Relaxed structures from a DFT study of cyclo[C(CH2CH3)(SiH2)CHCHCHCH] adsorbed on Si-terminated CoSi2(111)

They can include metastable forms and reference structures, such as a clean host or a free molecule. Learned potentials proposed many of the starting structures, and made any amorphous part.

A slab (C7Co36H11Si73), relaxed in rev-vdW-DF2 with the first 54 atoms held:
127
Lattice="11.3475 0 0 -5.6737 9.8272 0 0 0 30" pbc="T T F"
Si 0 2.184 6
Si 3.783 2.184 6
Si 7.565 2.184 6
Si -1.891 5.46 6
Si 1.891 5.46 6
Si 5.674 5.46 6
Si -3.782 8.735 6
Si 0 8.735 6
Si 3.783 8.735 6
Co 1.891 1.092 6.772
Co 5.674 1.092 6.772
Co 9.456 1.092 6.772
Co 0 4.368 6.772
Co 3.783 4.368 6.772
Co 7.565 4.368 6.772
Co -1.891 7.643 6.772
Co 1.891 7.643 6.772
Co 5.674 7.643 6.772
Si 0 0 7.544
Si 3.783 0 7.544
Si 7.565 0 7.544
Si -1.891 3.276 7.544
Si 1.891 3.276 7.544
Si 5.674 3.276 7.544
Si -3.783 6.552 7.544
Si 0 6.552 7.544
Si 3.783 6.552 7.544
Si 1.891 1.092 9.088
Si 5.674 1.092 9.088
Si 9.456 1.092 9.088
Si 0 4.368 9.088
Si 3.783 4.368 9.088
Si 7.565 4.368 9.088
Si -1.891 7.643 9.088
Si 1.891 7.643 9.088
Si 5.674 7.643 9.088
Co 0 0 9.861
Co 3.783 0 9.861
Co 7.565 0 9.861
Co -1.891 3.276 9.861
Co 1.891 3.276 9.861
Co 5.674 3.276 9.861
Co -3.783 6.552 9.861
Co 0 6.552 9.861
Co 3.783 6.552 9.861
Si 0 2.184 10.633
Si 3.783 2.184 10.633
Si 7.565 2.184 10.633
Si -1.891 5.46 10.633
Si 1.891 5.46 10.633
Si 5.674 5.46 10.633
Si -3.782 8.735 10.633
Si 0 8.735 10.633
Si 3.783 8.735 10.633
Si -1.87 3.266 12.187
Si 1.921 3.267 12.189
Si 5.699 3.272 12.184
Si -3.762 6.542 12.186
Si 3.815 6.546 12.184
Si 0.03 6.55 12.188
Si -5.645 9.813 12.19
Si -1.869 9.807 12.196
Si 1.929 9.812 12.194
Co 0.023 2.18 12.928
Co 3.808 2.166 12.944
Co 7.586 2.17 12.938
Co -1.863 5.458 12.924
Co 1.914 5.46 12.94
Co 0.033 8.73 12.934
Co 5.695 5.461 12.967
Co -3.766 8.718 12.955
Co 3.82 8.722 12.953
Si 1.907 1.082 13.705
Si 5.698 1.086 13.716
Si 9.477 1.082 13.71
Si 0.022 4.364 13.694
Si 3.795 4.359 13.675
Si 7.585 4.366 13.677
Si -1.865 7.638 13.7
Si 1.919 7.64 13.718
Si 5.694 7.632 13.767
Si 0.007 2.184 15.225
Si -1.85 5.448 15.223
Si 0.045 8.743 15.247
Si 3.819 2.155 15.258
Si 7.599 2.176 15.252
Si 1.903 5.474 15.253
Si 5.679 5.471 15.291
Si -3.765 8.714 15.272
Si 3.819 8.736 15.27
Co 3.754 4.333 15.922
Co 1.913 1.067 16.01
Co 5.706 1.11 16.031
Co 9.482 1.091 16.023
Co 0.01 4.378 16.005
Co 7.59 4.364 15.953
Co -1.854 7.641 15.993
Co 1.943 7.641 16.029
Co 5.689 7.655 16.161
Si 1.842 3.235 16.599
Si 7.574 0.002 16.69
Si 0.013 0.054 16.689
Si -1.887 3.288 16.673
Si 5.687 3.315 16.737
Si -3.692 6.506 16.694
Si 0.023 6.566 16.677
Si -1.858 9.816 16.673
Si 3.777 6.485 16.768
C 4.725 3.98 18.375
C 4.059 5.428 18.431
H 7.491 6.559 18.369
Si 6.063 7.48 18.357
H 3.97 3.191 18.544
H 3.058 5.305 18.887
H 2.496 7.766 19.267
H -4.675 8.521 19.259
H 3.843 8.918 19.328
C 4.971 6.265 19.398
C 5.732 4.014 19.478
H 6.301 3.128 19.766
C 3.284 8.17 19.919
C 5.864 5.232 20.023
C 4.195 7.07 20.461
H 2.794 8.712 20.741
H 6.54 5.482 20.844
H 3.598 6.349 21.05
H 4.927 7.509 21.162

A slab (C7Co36H11Si73), relaxed in rev-vdW-DF2 with the first 54 atoms held:
127
Lattice="11.3475 0 0 -5.6737 9.8272 0 0 0 30" pbc="T T F"
Si 0 2.184 6
Si 3.783 2.184 6
Si 7.565 2.184 6
Si -1.891 5.46 6
Si 1.891 5.46 6
Si 5.674 5.46 6
Si -3.782 8.735 6
Si 0 8.735 6
Si 3.783 8.735 6
Co 1.891 1.092 6.772
Co 5.674 1.092 6.772
Co 9.456 1.092 6.772
Co 0 4.368 6.772
Co 3.783 4.368 6.772
Co 7.565 4.368 6.772
Co -1.891 7.643 6.772
Co 1.891 7.643 6.772
Co 5.674 7.643 6.772
Si 0 0 7.544
Si 3.783 0 7.544
Si 7.565 0 7.544
Si -1.891 3.276 7.544
Si 1.891 3.276 7.544
Si 5.674 3.276 7.544
Si -3.783 6.552 7.544
Si 0 6.552 7.544
Si 3.783 6.552 7.544
Si 1.891 1.092 9.088
Si 5.674 1.092 9.088
Si 9.456 1.092 9.088
Si 0 4.368 9.088
Si 3.783 4.368 9.088
Si 7.565 4.368 9.088
Si -1.891 7.643 9.088
Si 1.891 7.643 9.088
Si 5.674 7.643 9.088
Co 0 0 9.861
Co 3.783 0 9.861
Co 7.565 0 9.861
Co -1.891 3.276 9.861
Co 1.891 3.276 9.861
Co 5.674 3.276 9.861
Co -3.783 6.552 9.861
Co 0 6.552 9.861
Co 3.783 6.552 9.861
Si 0 2.184 10.633
Si 3.783 2.184 10.633
Si 7.565 2.184 10.633
Si -1.891 5.46 10.633
Si 1.891 5.46 10.633
Si 5.674 5.46 10.633
Si -3.782 8.735 10.633
Si 0 8.735 10.633
Si 3.783 8.735 10.633
Si 1.891 3.248 12.191
Si -1.873 3.26 12.185
Si 5.71 3.265 12.2
Si -3.765 6.538 12.185
Si 0.027 6.536 12.18
Si 3.808 6.561 12.195
Si -5.657 9.813 12.185
Si -1.878 9.817 12.186
Si 1.924 9.815 12.189
Co 3.8 2.178 12.927
Co -1.869 5.445 12.918
Co 1.917 5.44 12.922
Co 5.693 5.461 12.947
Co -3.774 8.719 12.931
Co 0.021 8.726 12.915
Co -0.012 2.156 12.964
Co 7.61 2.161 12.968
Co 3.813 8.748 12.987
Si 1.903 1.081 13.703
Si 5.688 1.083 13.698
Si 0.018 4.359 13.698
Si 3.801 4.36 13.713
Si 7.582 4.362 13.708
Si -1.878 7.633 13.683
Si 1.905 7.631 13.688
Si 9.469 1.08 13.817
Si 5.693 7.639 13.757
Si 3.787 2.182 15.235
Si 1.895 5.449 15.228
Si -1.862 5.463 15.208
Si -3.745 8.713 15.224
Si -0.025 8.708 15.206
Si -0.01 2.183 15.262
Si 7.594 2.167 15.272
Si 5.684 5.478 15.261
Si 3.799 8.728 15.301
Co 1.891 1.081 16.004
Co 5.678 1.081 15.998
Co 0.024 4.355 16.01
Co 3.797 4.37 16.026
Co 7.561 4.357 16.014
Co -1.886 7.628 15.992
Co 1.89 7.638 15.977
Co 5.693 7.67 16.16
Co 9.448 1.055 16.329
Si 1.799 9.781 16.644
Si 0.071 0.036 16.668
Si 1.915 3.269 16.692
Si 5.663 3.26 16.679
Si -1.881 3.397 16.654
Si -3.731 6.514 16.667
Si 0.006 6.547 16.691
Si 3.748 6.53 16.673
Si -1.887 9.822 16.682
C 10.216 0.77 18.342
C 8.724 0.894 18.352
H 8.25 1.869 18.527
Si 5.948 7.886 18.452
H -0.583 1.688 18.593
H -3.999 8.215 18.907
C 4.899 9.383 19.249
C 2.547 9.591 19.165
H 5.523 6.721 19.305
H 1.49 9.427 19.38
C 3.57 8.841 19.632
H 1.014 0.453 20.076
H 3.459 7.947 20.248
C 0.072 0.031 20.465
H -0.902 1.962 20.831
H 6.028 8.97 21.055
C 10.718 1.044 21.372
H 9.799 0.626 21.807
H 0.037 1.334 22.197

A slab (C7Co36H11Si73), relaxed in rev-vdW-DF2 with the first 54 atoms held:
127
Lattice="11.3475 0 0 -5.6737 9.8272 0 0 0 30" pbc="T T F"
Si 0 2.184 6
Si 3.783 2.184 6
Si 7.565 2.184 6
Si -1.891 5.46 6
Si 1.891 5.46 6
Si 5.674 5.46 6
Si -3.782 8.735 6
Si 0 8.735 6
Si 3.783 8.735 6
Co 1.891 1.092 6.772
Co 5.674 1.092 6.772
Co 9.456 1.092 6.772
Co 0 4.368 6.772
Co 3.783 4.368 6.772
Co 7.565 4.368 6.772
Co -1.891 7.643 6.772
Co 1.891 7.643 6.772
Co 5.674 7.643 6.772
Si 0 0 7.544
Si 3.783 0 7.544
Si 7.565 0 7.544
Si -1.891 3.276 7.544
Si 1.891 3.276 7.544
Si 5.674 3.276 7.544
Si -3.783 6.552 7.544
Si 0 6.552 7.544
Si 3.783 6.552 7.544
Si 1.891 1.092 9.088
Si 5.674 1.092 9.088
Si 9.456 1.092 9.088
Si 0 4.368 9.088
Si 3.783 4.368 9.088
Si 7.565 4.368 9.088
Si -1.891 7.643 9.088
Si 1.891 7.643 9.088
Si 5.674 7.643 9.088
Co 0 0 9.861
Co 3.783 0 9.861
Co 7.565 0 9.861
Co -1.891 3.276 9.861
Co 1.891 3.276 9.861
Co 5.674 3.276 9.861
Co -3.783 6.552 9.861
Co 0 6.552 9.861
Co 3.783 6.552 9.861
Si 0 2.184 10.633
Si 3.783 2.184 10.633
Si 7.565 2.184 10.633
Si -1.891 5.46 10.633
Si 1.891 5.46 10.633
Si 5.674 5.46 10.633
Si -3.782 8.735 10.633
Si 0 8.735 10.633
Si 3.783 8.735 10.633
Si -1.861 3.263 12.185
Si 1.925 3.279 12.193
Si 5.701 3.262 12.188
Si -3.767 6.532 12.186
Si 0.04 6.538 12.196
Si 3.801 6.532 12.184
Si -5.651 9.801 12.189
Si -1.845 9.822 12.193
Si 1.924 9.805 12.191
Co 0.028 2.166 12.922
Co 3.815 2.185 12.942
Co 7.598 2.171 12.919
Co -1.876 5.45 12.922
Co 5.685 5.436 12.945
Co -3.74 8.721 12.919
Co 1.923 5.456 12.992
Co 0.038 8.722 12.952
Co 3.799 8.711 12.963
Si 1.916 1.087 13.682
Si 5.701 1.088 13.708
Si 9.475 1.077 13.7
Si 0.017 4.357 13.683
Si 7.581 4.355 13.703
Si -1.861 7.629 13.705
Si 5.701 7.63 13.668
Si 3.799 4.362 13.766
Si 1.912 7.633 13.777
Si -0.013 2.155 15.222
Si 7.593 2.192 15.21
Si -1.89 5.444 15.223
Si -3.734 8.736 15.222
Si 3.802 2.182 15.254
Si 5.692 5.433 15.259
Si 1.932 5.482 15.332
Si 0.032 8.727 15.267
Si 3.787 8.701 15.29
Co 5.733 7.642 15.937
Co 1.906 1.09 15.975
Co 5.686 1.091 16.017
Co 9.461 1.076 16.012
Co 0.005 4.348 15.963
Co 7.583 4.358 16.017
Co -1.86 7.64 16.019
Co 3.807 4.343 16.158
Co 1.88 7.667 16.197
Si -0.04 6.489 16.648
Si -5.646 9.824 16.639
Si 3.779 0.007 16.68
Si 7.566 0.07 16.657
Si 1.827 3.232 16.684
Si 5.743 3.248 16.686
Si -1.879 3.269 16.682
Si -3.755 6.549 16.672
Si 3.9 6.57 16.732
C 2.203 7.772 18.334
H 1.905 3.431 18.385
Si 3.443 4.105 18.359
C 3.5 6.963 18.56
H 2.301 8.811 18.703
H 4.3 7.561 19.019
C 1.168 7.026 19.091
H 3.984 2.99 19.213
H 0.149 7.399 19.225
C 3.132 5.715 19.408
C 1.658 5.902 19.661
H 5.726 4.577 19.916
H 5.868 6.345 19.923
H 1.072 5.191 20.248
C 5.467 5.487 20.483
C 3.96 5.611 20.712
H 3.597 4.749 21.299
H 3.746 6.512 21.315
H 6.004 5.435 21.441

A slab (C7Co36H11Si73), relaxed in rev-vdW-DF2 with the first 54 atoms held:
127
Lattice="11.3475 0 0 -5.6737 9.8272 0 0 0 30" pbc="T T F"
Si 0 2.184 6
Si 3.783 2.184 6
Si 7.565 2.184 6
Si -1.891 5.46 6
Si 1.891 5.46 6
Si 5.674 5.46 6
Si -3.782 8.735 6
Si 0 8.735 6
Si 3.783 8.735 6
Co 1.891 1.092 6.772
Co 5.674 1.092 6.772
Co 9.456 1.092 6.772
Co 0 4.368 6.772
Co 3.783 4.368 6.772
Co 7.565 4.368 6.772
Co -1.891 7.643 6.772
Co 1.891 7.643 6.772
Co 5.674 7.643 6.772
Si 0 0 7.544
Si 3.783 0 7.544
Si 7.565 0 7.544
Si -1.891 3.276 7.544
Si 1.891 3.276 7.544
Si 5.674 3.276 7.544
Si -3.783 6.552 7.544
Si 0 6.552 7.544
Si 3.783 6.552 7.544
Si 1.891 1.092 9.088
Si 5.674 1.092 9.088
Si 9.456 1.092 9.088
Si 0 4.368 9.088
Si 3.783 4.368 9.088
Si 7.565 4.368 9.088
Si -1.891 7.643 9.088
Si 1.891 7.643 9.088
Si 5.674 7.643 9.088
Co 0 0 9.861
Co 3.783 0 9.861
Co 7.565 0 9.861
Co -1.891 3.276 9.861
Co 1.891 3.276 9.861
Co 5.674 3.276 9.861
Co -3.783 6.552 9.861
Co 0 6.552 9.861
Co 3.783 6.552 9.861
Si 0 2.184 10.633
Si 3.783 2.184 10.633
Si 7.565 2.184 10.633
Si -1.891 5.46 10.633
Si 1.891 5.46 10.633
Si 5.674 5.46 10.633
Si -3.782 8.735 10.633
Si 0 8.735 10.633
Si 3.783 8.735 10.633
Si 7.59 0.009 12.195
Si -1.874 3.261 12.185
Si 1.905 3.265 12.186
Si 5.707 3.263 12.189
Si -3.764 6.535 12.185
Si 0 6.524 12.191
Si 3.819 6.54 12.2
Si -5.656 9.813 12.185
Si -1.865 9.812 12.18
Co 0.009 2.168 12.93
Co 3.804 2.174 12.915
Co 1.908 5.453 12.927
Co -3.76 8.72 12.918
Co 0.026 8.715 12.922
Co 3.802 8.736 12.947
Co 7.595 2.196 12.986
Co -1.903 5.431 12.965
Co 5.718 5.436 12.968
Si 1.904 1.081 13.683
Si 5.688 1.079 13.688
Si 0.012 4.356 13.703
Si 3.797 4.358 13.698
Si -1.873 7.635 13.697
Si 1.91 7.635 13.713
Si 5.691 7.638 13.708
Si 9.476 1.087 13.756
Si 7.577 4.355 13.817
Si 0.037 2.162 15.223
Si 3.757 2.156 15.207
Si 1.895 5.457 15.235
Si -3.753 8.738 15.208
Si 0.004 8.724 15.228
Si 7.581 2.176 15.299
Si 5.703 5.442 15.273
Si -1.902 5.457 15.264
Si 3.793 8.754 15.261
Co 1.897 1.077 15.992
Co 5.673 1.086 15.978
Co 0 4.356 16.004
Co 3.786 4.356 15.998
Co -1.867 7.63 16.009
Co 1.906 7.646 16.025
Co 5.671 7.632 16.014
Co 9.476 1.119 16.156
Co 7.555 4.329 16.331
Si 5.58 3.228 16.645
Si -1.82 3.31 16.668
Si 1.895 3.27 16.682
Si 0.024 6.544 16.691
Si 3.772 6.536 16.679
Si -3.771 6.671 16.654
Si -5.622 9.79 16.665
Si -1.885 9.822 16.691
Si 1.857 9.805 16.672
C 8.32 4.027 18.34
C 6.829 4.169 18.351
Si 9.719 1.322 18.453
H 6.367 5.15 18.526
H -2.474 4.938 18.609
H -0.228 1.653 18.91
C 6.311 3.047 19.162
H 9.306 0.126 19.267
C 8.661 2.806 19.253
H 5.251 2.899 19.377
C 7.322 2.278 19.627
H -0.931 3.757 20.095
H 7.189 1.378 20.228
C -1.885 3.352 20.472
H 8.89 4.205 20.883
H 10.326 1.49 21.237
C 9.725 2.342 21.586
H 8.788 1.949 22.005
H -1.068 2.825 22.403

A slab (C7Co36H11Si73), relaxed in rev-vdW-DF2 with the first 54 atoms held:
127
Lattice="11.3475 0 0 -5.6737 9.8272 0 0 0 30" pbc="T T F"
Si 0 2.184 6
Si 3.783 2.184 6
Si 7.565 2.184 6
Si -1.891 5.46 6
Si 1.891 5.46 6
Si 5.674 5.46 6
Si -3.782 8.735 6
Si 0 8.735 6
Si 3.783 8.735 6
Co 1.891 1.092 6.772
Co 5.674 1.092 6.772
Co 9.456 1.092 6.772
Co 0 4.368 6.772
Co 3.783 4.368 6.772
Co 7.565 4.368 6.772
Co -1.891 7.643 6.772
Co 1.891 7.643 6.772
Co 5.674 7.643 6.772
Si 0 0 7.544
Si 3.783 0 7.544
Si 7.565 0 7.544
Si -1.891 3.276 7.544
Si 1.891 3.276 7.544
Si 5.674 3.276 7.544
Si -3.783 6.552 7.544
Si 0 6.552 7.544
Si 3.783 6.552 7.544
Si 1.891 1.092 9.088
Si 5.674 1.092 9.088
Si 9.456 1.092 9.088
Si 0 4.368 9.088
Si 3.783 4.368 9.088
Si 7.565 4.368 9.088
Si -1.891 7.643 9.088
Si 1.891 7.643 9.088
Si 5.674 7.643 9.088
Co 0 0 9.861
Co 3.783 0 9.861
Co 7.565 0 9.861
Co -1.891 3.276 9.861
Co 1.891 3.276 9.861
Co 5.674 3.276 9.861
Co -3.783 6.552 9.861
Co 0 6.552 9.861
Co 3.783 6.552 9.861
Si 0 2.184 10.633
Si 3.783 2.184 10.633
Si 7.565 2.184 10.633
Si -1.891 5.46 10.633
Si 1.891 5.46 10.633
Si 5.674 5.46 10.633
Si -3.782 8.735 10.633
Si 0 8.735 10.633
Si 3.783 8.735 10.633
Si -1.861 3.283 12.191
Si 1.917 3.271 12.186
Si 5.695 3.261 12.184
Si -3.749 6.54 12.188
Si 0.028 6.548 12.182
Si 3.807 6.54 12.182
Si -5.643 9.796 12.194
Si -1.861 9.8 12.193
Si 1.901 9.804 12.194
Co 0.026 2.162 12.924
Co 3.802 2.167 12.922
Co 7.59 2.182 12.924
Co 5.699 5.446 12.922
Co 3.798 8.718 12.935
Co -1.862 5.475 12.974
Co 1.919 5.46 12.952
Co -3.747 8.709 12.952
Co 0.011 8.712 12.982
Si 1.914 1.074 13.701
Si 5.693 1.082 13.697
Si 9.469 1.079 13.685
Si 0.025 4.357 13.662
Si 3.803 4.358 13.684
Si 7.588 4.363 13.7
Si 1.908 7.632 13.747
Si 5.687 7.627 13.7
Si -1.873 7.639 13.801
Si 0.014 2.143 15.227
Si 3.792 2.188 15.219
Si 7.577 2.195 15.226
Si 5.699 5.427 15.212
Si 3.791 8.723 15.242
Si -1.861 5.49 15.302
Si 1.929 5.465 15.27
Si -3.754 8.707 15.268
Si 0.006 8.704 15.307
Co 0.022 4.322 15.925
Co 1.896 1.069 16.011
Co 5.685 1.093 15.993
Co 9.46 1.075 15.985
Co 3.806 4.354 15.982
Co 7.591 4.371 16.012
Co 5.671 7.63 16.002
Co 1.917 7.657 16.127
Co -1.878 7.661 16.261
Si 3.789 0.077 16.642
Si 9.47 3.244 16.638
Si 1.911 3.255 16.645
Si 7.5 6.524 16.646
Si 7.566 0.059 16.66
Si 5.684 3.271 16.679
Si 0.051 6.455 16.722
Si 3.846 6.488 16.723
Si 5.663 9.819 16.675
Si 2.297 7.653 18.337
H 3.533 6.485 18.409
C -1.464 7.394 18.447
C -0.275 6.425 18.598
H -2.433 6.998 18.776
H -0.553 5.429 18.963
H 3.139 8.646 19.092
C -1.039 8.595 19.182
H -1.685 9.466 19.324
C 0.815 7.121 19.449
C 0.195 8.474 19.72
H 1.115 4.332 19.919
H 2.743 5.034 19.915
H 0.691 9.236 20.326
C 1.804 4.977 20.487
C 1.206 6.362 20.73
H 1.917 6.98 21.308
H 2.022 4.473 21.439
H 0.297 6.272 21.354
